Relaxed point defects in Hf3Sn2O8 (P21/c)

Each is one defect in a periodic cell, named by the atoms that it adds and removes. Nearby atoms may have rearranged, and its site needn't be the most stable one. Unless it was free, the lattice is the bulk crystal's, which may come from another functional.

N in place of one O atom (Hf48NO127Sn32, charge +1), relaxed in r2SCAN+rVV10:
208
Lattice="-1.0277 0 10.545 -0.5139 -10.3867 5.2725 25.1043 0 -0.022" pbc="T T T"
O 14.638 -0.872 0.655
O 24.707 -0.91 0.793
O 9.585 -0.872 0.986
Sn 3.602 -2.465 1.254
Hf 13.523 -2.383 1.446
Hf 23.575 -2.406 1.613
O 0.17 -3.507 1.818
Hf 8.476 -2.396 1.791
O 10.181 -3.479 1.958
O 17.132 -1.285 2.194
O 17.573 -3.921 2.35
O 2.102 -1.349 2.352
O 2.517 -3.954 2.53
O 12.027 -1.258 2.523
O 12.537 -3.934 2.719
O 22.113 -1.266 2.716
O 22.538 -3.896 2.881
O 7.009 -1.256 2.887
O 7.411 -3.882 3.062
O 14.382 -1.719 3.292
Hf 16.101 -2.792 3.45
O 24.468 -1.69 3.429
O 9.322 -6.916 3.632
Hf 1.053 -2.798 3.617
O 9.334 -1.72 3.626
Sn 18.389 -5.338 3.711
Sn 18.388 -0.145 3.712
Hf 11.054 -2.807 3.799
Sn 3.263 -0.077 3.837
Sn 3.339 -5.34 3.908
Sn 21.027 -2.74 3.984
Hf 13.267 -5.403 4.083
Sn 5.925 -2.711 4.149
Hf 13.267 -0.209 4.083
Sn 5.915 -7.926 4.174
Hf 23.32 -0.195 4.249
Hf 23.318 -5.385 4.251
O 14.983 -4.319 4.252
Hf 8.208 -5.389 4.435
O -0.082 -4.295 4.448
Hf 8.23 -0.199 4.432
O 9.914 -4.305 4.594
O 16.884 -6.5 4.832
O 16.878 -1.304 4.83
O 17.321 -9.056 4.988
O 1.864 -6.506 5.036
O 17.322 -3.864 4.986
O 1.905 -1.271 4.974
O 2.272 -9.05 5.122
O 11.769 -6.527 5.16
O 2.256 -3.848 5.172
O 11.771 -1.334 5.161
O 12.277 -9.044 5.354
O 21.839 -6.517 5.35
O 12.277 -3.851 5.355
O 21.846 -1.323 5.351
O 22.26 -9.082 5.513
O 6.735 -6.519 5.54
O 22.27 -3.888 5.514
O 6.748 -1.329 5.521
O 7.168 -9.08 5.688
O 7.116 -3.885 5.682
O 14.125 -6.065 5.927
O 14.125 -0.871 5.929
Hf 15.843 -10.184 6.085
O 24.198 -6.093 6.058
Hf 15.845 -4.99 6.085
O 24.212 -0.922 6.052
Hf 0.795 -10.188 6.261
O 9.066 -6.057 6.264
Hf 0.786 -4.987 6.272
O 9.071 -0.869 6.265
Hf 10.795 -10.175 6.431
Sn 18.129 -7.639 6.354
Hf 10.795 -4.978 6.434
Sn 18.13 -2.444 6.352
Sn 3.095 -2.456 6.541
Sn 20.766 -10.241 6.63
Sn 3.017 -7.716 6.603
Sn 20.763 -5.047 6.626
Hf 13.009 -7.576 6.717
Hf 13.009 -2.381 6.719
Sn 5.674 -10.233 6.806
Sn 5.655 -5.069 6.82
O 14.725 -8.659 6.887
Hf 23.054 -7.586 6.886
O 14.724 -3.466 6.887
Hf 23.053 -2.403 6.888
O -0.37 -8.692 7.077
Hf 7.967 -7.589 7.069
O -0.35 -3.499 7.093
Hf 7.955 -2.4 7.067
O 9.67 -8.671 7.227
O 9.664 -3.475 7.225
O 16.619 -6.481 7.464
O 16.619 -1.284 7.468
O 17.059 -9.114 7.623
O 17.057 -3.922 7.622
O 1.584 -1.297 7.619
O 1.57 -6.438 7.65
N 1.977 -9.114 7.784
O 11.514 -6.45 7.795
O 2.007 -3.901 7.809
O 11.512 -1.257 7.797
O 12.024 -9.128 7.991
O 21.577 -6.457 7.991
O 12.02 -3.932 7.991
O 21.59 -1.263 7.987
O 22.018 -3.894 8.15
O 22.018 -9.09 8.151
O 6.489 -6.469 8.176
O 6.48 -1.266 8.156
O 6.917 -9.092 8.327
O 6.916 -3.916 8.315
O 13.867 -6.911 8.563
O 13.868 -1.718 8.564
Hf 15.587 -7.985 8.723
O 23.931 -6.865 8.685
Hf 15.588 -2.792 8.722
O 23.942 -1.681 8.696
Hf 0.525 -7.984 8.913
O 8.82 -6.916 8.899
Hf 0.531 -2.782 8.905
O 8.806 -1.728 8.899
Sn 17.874 -5.34 8.985
Sn 17.873 -0.144 8.986
Hf 10.544 -7.997 9.071
Hf 10.536 -2.805 9.07
Sn 2.823 -5.331 9.164
Sn 2.824 -0.135 9.165
Sn 20.507 -7.935 9.259
Sn 20.507 -2.736 9.258
Sn 5.419 -7.939 9.431
Hf 12.753 -5.401 9.355
Sn 5.409 -2.748 9.441
Hf 12.753 -0.209 9.355
O 14.47 -9.511 9.525
Hf 22.797 -5.38 9.524
O 14.469 -4.317 9.524
Hf 22.799 -0.19 9.528
O -0.602 -9.481 9.734
Hf 7.706 -5.394 9.706
O -0.604 -4.284 9.73
Hf 7.697 -0.197 9.701
O 9.413 -9.499 9.867
O 9.414 -4.314 9.863
O 16.361 -6.5 10.104
O 16.367 -1.304 10.102
O 16.81 -9.057 10.259
O 1.333 -6.498 10.296
O 16.808 -3.862 10.26
O 1.333 -1.296 10.259
O 11.258 -6.528 10.432
O 1.744 -3.867 10.439
O 11.256 -1.335 10.431
O 1.741 -9.053 10.477
O 11.768 -9.044 10.629
O 21.327 -6.52 10.627
O 11.766 -3.85 10.628
O 21.324 -1.325 10.625
O 21.77 -9.083 10.787
O 6.219 -6.527 10.796
O 21.758 -3.888 10.788
O 6.215 -1.321 10.802
O 6.641 -9.079 10.96
O 6.667 -3.886 10.963
O 13.61 -6.063 11.201
O 23.688 -6.106 11.332
Hf 15.331 -10.183 11.357
Hf 15.33 -4.99 11.358
O 8.556 -6.066 11.538
Hf 0.278 -5.008 11.538
Hf 0.271 -10.187 11.551
Sn 17.617 -7.636 11.625
Sn 17.617 -2.444 11.626
Hf 10.282 -10.171 11.71
Hf 10.281 -4.981 11.707
Sn 2.564 -7.65 11.81
Sn 20.252 -10.236 11.897
Sn 20.249 -5.047 11.9
Hf 12.497 -7.575 11.991
Sn 5.152 -10.251 12.062
Sn 5.151 -5.044 12.071
O 14.213 -8.658 12.16
Hf 22.543 -7.596 12.161
O 14.212 -3.465 12.16
Hf 7.441 -7.588 12.344
O -0.861 -8.697 12.368
O 9.147 -8.67 12.503
O 16.104 -6.477 12.74
O 16.545 -9.114 12.896
O 1.076 -6.5 12.925
O 1.487 -9.122 13.075
O 10.999 -6.452 13.069
O 11.507 -9.126 13.264
O 21.078 -6.461 13.262
O 21.505 -9.086 13.426
O 5.968 -6.452 13.441
O 6.379 -9.097 13.591
O 13.355 -6.912 13.836
Hf 15.074 -7.985 13.995
O 23.434 -6.877 13.971
Hf 0.023 -7.981 14.18
Hf 10.021 -7.998 14.344
Sn 19.994 -7.932 14.53
O 13.955 -9.511 14.796
O -1.122 -9.475 14.999
O 8.892 -9.505 15.133

N in place of one O atom (Hf48NO127Sn32, atomic moments summing to 0.7 μB), loosely relaxed in r2SCAN+rVV10:
208
Lattice="-1.0277 0 10.545 -0.5139 -10.3867 5.2725 25.1043 0 -0.022" pbc="T T T"
O 14.648 -0.877 0.655
O 24.714 -0.909 0.788
O 9.598 -0.877 0.991
Sn 3.603 -2.473 1.255
Hf 13.529 -2.384 1.448
Hf 23.564 -2.4 1.618
O 0.157 -3.495 1.82
Hf 8.477 -2.399 1.797
O 10.193 -3.477 1.958
O 17.132 -1.285 2.194
O 17.577 -3.921 2.352
O 2.096 -1.308 2.361
O 2.503 -3.935 2.533
O 12.038 -1.258 2.525
O 12.547 -3.934 2.724
O 22.094 -1.264 2.716
O 22.528 -3.896 2.883
O 7.008 -1.27 2.896
O 7.451 -3.906 3.053
O 14.391 -1.715 3.291
O 24.445 -1.686 3.43
Hf 16.108 -2.793 3.451
O 9.343 -6.915 3.628
Hf 1.036 -2.793 3.63
O 9.342 -1.721 3.628
Sn 18.395 -5.341 3.713
Sn 18.394 -0.148 3.713
Hf 11.056 -2.808 3.8
Sn 3.319 -5.352 3.896
Sn 3.327 -0.142 3.892
Sn 21.014 -2.746 3.988
Hf 13.274 -5.403 4.085
Hf 13.273 -0.21 4.085
Sn 5.935 -7.943 4.166
Sn 5.936 -2.75 4.167
Hf 23.298 -5.387 4.253
O 14.987 -4.314 4.257
Hf 23.29 -0.197 4.253
Hf 8.221 -5.394 4.433
Hf 8.222 -0.201 4.433
O -0.106 -4.296 4.451
O 9.938 -4.315 4.593
O 16.881 -6.5 4.832
O 16.88 -1.306 4.831
O 17.327 -9.058 4.988
O 1.804 -6.507 5.012
O 17.328 -3.863 4.989
O 1.817 -1.305 4.995
O 2.273 -9.067 5.157
O 11.784 -6.531 5.16
O 2.245 -3.872 5.168
O 11.783 -1.338 5.161
O 21.795 -6.493 5.349
O 12.289 -9.047 5.359
O 12.289 -3.854 5.36
O 21.823 -1.323 5.352
O 22.235 -9.066 5.497
O 6.744 -6.52 5.531
O 22.261 -3.883 5.516
O 6.746 -1.328 5.531
O 7.194 -9.079 5.688
O 7.194 -3.885 5.688
O 14.135 -6.07 5.927
O 14.135 -0.877 5.927
Hf 15.851 -10.184 6.086
O 24.167 -6.098 6.073
Hf 15.852 -4.99 6.087
O 24.178 -0.904 6.062
Hf 0.825 -10.235 6.247
O 9.086 -6.071 6.262
Hf 0.772 -5.005 6.266
O 9.086 -0.878 6.263
Hf 10.799 -10.175 6.435
Sn 18.136 -7.635 6.354
Hf 10.799 -4.982 6.435
Sn 18.136 -2.44 6.354
Sn 3.066 -7.646 6.541
Sn 3.063 -2.454 6.528
Sn 20.752 -10.237 6.621
Sn 20.732 -5.022 6.631
Hf 13.016 -7.577 6.72
Hf 13.016 -2.384 6.72
Sn 5.68 -10.237 6.806
Sn 5.676 -5.044 6.806
O 14.73 -8.664 6.892
Hf 22.982 -7.557 6.891
O 14.729 -3.471 6.892
Hf 23.046 -2.404 6.891
N -0.394 -8.723 7.073
Hf 7.964 -7.592 7.068
O -0.362 -3.505 7.085
Hf 7.964 -2.399 7.068
O 9.681 -8.67 7.229
O 9.681 -3.477 7.23
O 16.622 -6.479 7.466
O 16.619 -1.285 7.467
O 17.065 -9.114 7.623
O 1.527 -6.496 7.643
O 17.064 -3.921 7.625
O 1.551 -1.299 7.626
O 2.012 -9.112 7.795
O 11.526 -6.451 7.796
O 1.985 -3.934 7.8
O 11.525 -1.258 7.797
O 12.034 -9.127 7.995
O 21.531 -6.431 8.015
O 12.033 -3.934 7.996
O 21.584 -1.26 7.991
O 22.003 -9.083 8.145
O 6.495 -6.464 8.168
O 22.009 -3.888 8.153
O 6.494 -1.272 8.168
O 6.94 -9.099 8.325
O 6.941 -3.905 8.327
O 13.879 -6.908 8.562
O 13.877 -1.715 8.563
Hf 15.595 -7.986 8.723
O 23.899 -6.867 8.722
Hf 15.594 -2.793 8.724
O 23.926 -1.701 8.704
Hf 0.496 -7.985 8.915
O 8.83 -6.914 8.899
Hf 0.523 -2.797 8.901
O 8.829 -1.721 8.899
Sn 17.88 -5.341 8.987
Sn 17.88 -0.147 8.986
Hf 10.543 -8.002 9.072
Hf 10.542 -2.808 9.073
Sn 2.826 -0.149 9.142
Sn 2.802 -5.353 9.165
Sn 20.489 -7.928 9.27
Sn 20.501 -2.732 9.263
Sn 5.422 -7.944 9.438
Hf 12.76 -5.403 9.357
Sn 5.423 -2.751 9.438
Hf 12.759 -0.21 9.357
O 14.474 -9.507 9.529
Hf 22.779 -5.372 9.539
O 14.473 -4.314 9.53
Hf 22.8 -0.187 9.524
O -0.635 -9.481 9.724
Hf 7.708 -5.395 9.705
O -0.617 -4.285 9.734
Hf 7.708 -0.201 9.705
O 9.424 -9.508 9.865
O 9.424 -4.315 9.866
O 16.365 -6.499 10.104
O 16.365 -1.307 10.103
O 16.815 -9.057 10.261
O 1.309 -6.491 10.297
O 16.814 -3.865 10.262
O 1.35 -1.336 10.256
O 1.732 -9.068 10.434
O 11.269 -6.531 10.433
O 1.742 -3.881 10.441
O 11.268 -1.338 10.433
O 11.776 -9.047 10.632
O 21.309 -6.517 10.639
O 11.776 -3.854 10.632
O 21.325 -1.318 10.628
O 21.749 -9.079 10.783
O 6.232 -6.521 10.803
O 21.742 -3.879 10.794
O 6.231 -1.328 10.803
O 6.679 -9.079 10.961
O 6.677 -3.886 10.962
O 13.62 -6.07 11.199
Hf 15.337 -10.184 11.359
O 23.66 -6.084 11.355
Hf 15.337 -4.991 11.36
Hf 0.262 -10.198 11.535
O 8.572 -6.071 11.535
Hf 0.264 -5.002 11.545
Sn 17.623 -7.635 11.626
Sn 17.623 -2.442 11.627
Hf 10.285 -10.175 11.708
Hf 10.285 -4.982 11.708
Sn 2.549 -7.641 11.797
Sn 20.242 -10.232 11.904
Sn 20.239 -5.042 11.908
Hf 12.502 -7.577 11.992
Sn 5.164 -10.237 12.078
Sn 5.164 -5.045 12.078
O 14.216 -8.664 12.165
Hf 22.533 -7.596 12.163
O 14.215 -3.471 12.165
O -0.868 -8.684 12.345
Hf 7.45 -7.593 12.341
O 9.167 -8.67 12.502
O 16.106 -6.479 12.739
O 16.551 -9.114 12.896
O 1.041 -6.492 12.921
O 1.473 -9.124 13.062
O 11.011 -6.451 13.069
O 11.52 -9.127 13.268
O 21.067 -6.458 13.267
O 21.502 -9.089 13.421
O 5.981 -6.464 13.44
O 6.425 -9.1 13.597
O 13.365 -6.908 13.835
Hf 15.081 -7.986 13.996
O 23.406 -6.902 13.991
Hf 0.009 -7.99 14.173
Hf 10.029 -8.002 14.345
Sn 19.978 -7.935 14.526
O 13.958 -9.507 14.802
O -1.089 -9.529 14.955
O 8.91 -9.509 15.137
